Relaxed structures: Fm-3m CaTe(100) on Pnma BaCeO3(010)

2 cells of CaTe(100) on 1 of BaCeO3(010), with [010] along [100]; the film is strained by −2.0% and −2.4% in the plane and +0.9% along its normal. The learned potential PET-MAD placed the film on the substrate, for up to three pairs of terminations. DFT then relaxed up to 6 Å on each side of the interface, with the rest of the substrate held and the rest of the film rigid, and the same atoms of each slab alone.

The interface (10 Ba, 12 Ca, 10 Ce, 30 O and 12 Te atoms), relaxed in r2SCAN+rVV10:
74
Lattice="6.2092 0 0 0 6.2326 0 0 0 51.84" pbc="T T F"
Ba 5.971 3.268 6.636
O 3.321 3.578 6.595
O 0.221 5.765 6.595
Ba 2.868 6.078 6.639
O 4.304 1.198 8.348
O 1.199 1.917 8.35
Ce 6.197 0.03 8.692
Ce 3.092 3.086 8.692
O 5.048 4.304 8.954
O 1.945 5.045 8.956
O 6.076 0.482 10.915
O 2.976 2.635 10.915
Ba 0.153 3.139 10.946
Ba 3.259 6.213 10.948
O 4.842 4.493 12.752
O 1.737 4.856 12.752
Ce 0 0 13.125
Ce 3.105 3.116 13.125
O 4.472 1.377 13.498
O 1.368 1.74 13.498
Ba 2.965 0.041 15.316
Ba 6.07 3.075 15.316
O 3.206 3.612 15.316
O 0.101 5.737 15.316
O 4.472 1.377 17.134
O 1.368 1.74 17.134
Ce 0 0 17.508
Ce 3.105 3.116 17.508
O 4.842 4.493 17.881
O 1.737 4.856 17.881
O 6.108 0.496 19.699
O 3.003 2.62 19.699
Ba 0.14 3.158 19.699
Ba 3.244 6.191 19.699
O 4.842 4.493 21.517
O 1.737 4.856 21.517
Ce 3.109 3.119 21.891
Ce 0.005 6.229 21.891
O 4.499 1.398 22.257
O 1.394 1.718 22.257
Ba 2.957 0.078 24.119
Ba 6.061 3.036 24.119
O 3.216 3.626 24.111
O 0.112 5.721 24.111
O 4.528 1.369 25.849
O 1.423 1.744 25.85
Ce 3.109 3.156 26.24
Ce 0.004 6.191 26.24
O 5.104 4.223 26.629
O 2 5.122 26.63
Ca 5.862 3.345 28.733
Ca 2.757 5.998 28.736
Te 5.879 0.188 29.311
Te 2.775 2.923 29.311
Te 5.896 3.143 32.29
Te 2.792 6.199 32.29
Ca 5.898 0.018 32.438
Ca 2.794 3.091 32.438
Te 2.791 3.114 35.557
Ca 5.895 3.114 35.557
Ca 2.791 6.23 35.557
Te 5.895 6.23 35.557
Ca 2.791 3.114 38.767
Te 5.895 3.114 38.767
Te 2.791 6.23 38.767
Ca 5.895 6.23 38.767
Te 5.901 0.002 41.937
Te 2.796 3.118 41.937
Ca 2.797 0 41.995
Ca 5.901 3.117 41.995
Ca 5.902 0.001 45.046
Ca 2.797 3.117 45.046
Te 2.797 0.002 45.228
Te 5.902 3.118 45.228

The strained slab of Fm-3m CaTe(100) alone (12 Ca and 12 Te atoms), relaxed in r2SCAN+rVV10:
24
Lattice="6.2092 0 0 0 6.2326 0 0 0 30.24" pbc="T T F"
Te 2.781 3.11 7.055
Te 5.886 6.226 7.055
Ca 5.886 3.109 7.237
Ca 2.781 6.225 7.235
Ca 2.781 3.106 10.281
Te 5.886 3.108 10.344
Te 2.781 6.224 10.345
Ca 5.886 6.223 10.281
Te 2.778 3.106 13.515
Ca 5.883 3.106 13.515
Ca 2.778 6.222 13.515
Te 5.883 6.222 13.515
Ca 2.778 3.106 16.724
Te 5.883 3.106 16.724
Te 2.778 6.222 16.724
Ca 5.883 6.222 16.724
Te 2.784 3.11 19.895
Te 5.888 6.226 19.895
Ca 5.889 3.109 19.952
Ca 2.784 6.225 19.952
Ca 2.784 3.109 23.004
Ca 5.889 6.225 23.004
Te 5.889 3.111 23.185
Te 2.785 6.227 23.185

The interface (10 Ba, 12 Ca, 10 Ce, 30 O and 12 Te atoms), relaxed in r2SCAN+rVV10:
74
Lattice="6.2092 0 0 0 6.2326 0 0 0 51.84" pbc="T T F"
O 1.5 4.64 6.646
O 4.603 4.708 6.639
Ce 3.08 3.145 6.656
Ce 6.184 6.206 6.658
O 1.541 1.547 7.014
O 4.648 1.566 7.012
Ba 3.062 0.01 8.708
Ba 6.165 3.111 8.705
O 3.13 3.499 8.804
O 0.017 5.848 8.804
O 4.423 1.337 10.684
O 1.32 1.777 10.681
Ce 0 0 10.999
Ce 3.105 3.116 10.999
O 4.842 4.493 11.372
O 1.737 4.856 11.372
O 6.108 0.496 13.19
O 3.003 2.62 13.19
Ba 0.14 3.158 13.19
Ba 3.244 6.191 13.19
O 4.842 4.493 15.008
O 1.737 4.856 15.008
Ce 0 0 15.381
Ce 3.105 3.116 15.381
O 4.472 1.377 15.754
O 1.368 1.74 15.754
Ba 2.965 0.041 17.573
Ba 6.07 3.075 17.573
O 3.206 3.612 17.573
O 0.101 5.737 17.573
O 4.472 1.377 19.391
O 1.368 1.74 19.391
Ce 0 0 19.764
Ce 3.105 3.116 19.764
O 4.842 4.493 20.137
O 1.737 4.856 20.137
Ba 0.134 3.149 21.934
Ba 3.239 6.199 21.934
O 6.116 0.473 21.961
O 3.012 2.643 21.96
O 4.803 4.537 23.862
O 1.699 4.811 23.861
Ce 0.005 0.025 24.173
Ce 3.11 3.09 24.173
O 4.495 1.392 24.413
O 1.391 1.723 24.411
Ba 6.118 3.233 26.037
Ba 3.012 6.114 26.037
O 3.208 3.438 26.403
O 0.106 5.909 26.403
Ca 3.152 3.188 28.779
Ca 0.048 6.158 28.779
Te 3.161 0.063 29.265
Te 0.056 3.05 29.265
Te 3.164 3.125 32.281
Te 0.059 6.218 32.281
Ca 3.164 0.007 32.392
Ca 0.059 3.104 32.392
Te 0.068 3.111 35.53
Ca 3.173 3.111 35.53
Ca 0.068 6.227 35.53
Te 3.173 6.227 35.53
Ca 0.068 3.111 38.739
Te 3.173 3.111 38.739
Te 0.068 6.227 38.739
Ca 3.173 6.227 38.739
Te 0.074 3.115 41.909
Te 3.178 6.231 41.909
Ca 3.179 3.113 41.967
Ca 0.074 6.229 41.967
Ca 0.074 3.114 45.019
Ca 3.179 6.23 45.019
Te 3.179 3.115 45.2
Te 0.075 6.231 45.2
